Relaxed point defects in CuZn2InSe4 (I-42m)

Each is one defect in a periodic cell, named by the atoms that it adds and removes. Nearby atoms may have rearranged, and its site needn't be the most stable one. Unless it was free, the lattice is the bulk crystal's, which may come from another functional.

One Se vacancy (Cu8In8Se31Zn16), relaxed in r2SCANh:
63
Lattice="-11.4599 0 0 -11.4599 -11.4599 0 5.7299 5.7299 11.4917" pbc="T T T"
In -14.368 -8.616 0
Cu -5.783 -5.781 0.02
In -20.281 -9.179 0.519
Se -18.622 -7.18 1.416
Se -12.846 -7.054 1.436
Se -7.09 -1.35 1.433
Se -15.872 -10.094 1.475
Se -10.099 -4.379 1.466
Se -4.404 -4.369 1.455
Se -1.361 -1.357 1.487
Zn -8.594 0.252 2.587
Zn -8.551 -5.762 2.804
Zn -2.924 -0.003 2.834
Zn -17.202 -8.504 2.867
Zn -14.349 -5.682 2.871
Zn -5.763 -2.857 2.867
Zn -11.396 -2.843 2.873
Zn -11.791 -8.301 3.172
Se -9.892 -1.341 4.115
Se -7.234 1.537 4.231
Se -15.659 -7.219 4.287
Se -9.961 -7.227 4.277
Se -12.937 -4.195 4.25
Se -7.264 -4.228 4.253
Se -4.24 -1.51 4.256
Se -1.543 1.449 4.293
In -5.729 -5.705 5.738
Cu -2.865 -2.864 5.736
Cu -8.616 -2.771 5.663
In -5.752 0.009 5.724
Cu -8.593 2.843 5.745
In -11.456 -5.686 5.776
In -11.416 -0.029 5.756
Cu -2.891 2.831 5.788
Se -18.689 -7.236 7.203
Se -12.958 -7.237 7.209
Se -9.946 -4.159 7.2
Se -4.221 -4.217 7.217
Se -12.957 -1.515 7.214
Se -7.218 -1.514 7.22
Se -9.943 1.497 7.232
Se -4.213 1.426 7.264
Zn -14.267 -5.682 8.614
Zn -8.603 -5.716 8.573
Zn -8.575 -0.018 8.622
Zn -5.725 2.836 8.588
Zn -0.01 2.854 8.618
Zn -11.506 -2.879 8.667
Zn -5.655 -2.804 8.657
Zn -2.898 -0.141 8.737
Se -7.107 -4.335 9.981
Se -10.104 -1.356 10.017
Se -7.059 1.333 10.02
Se -1.366 1.335 10.006
Se -4.331 4.35 9.965
Se 1.383 4.362 9.987
Se -12.863 -4.345 10.058
Se -4.255 -1.578 10.207
Cu -6.006 5.441 11.195
Cu -11.465 -5.733 11.427
Cu -5.638 -0.051 11.422
In -8.589 2.845 11.472
In -2.858 2.84 11.481
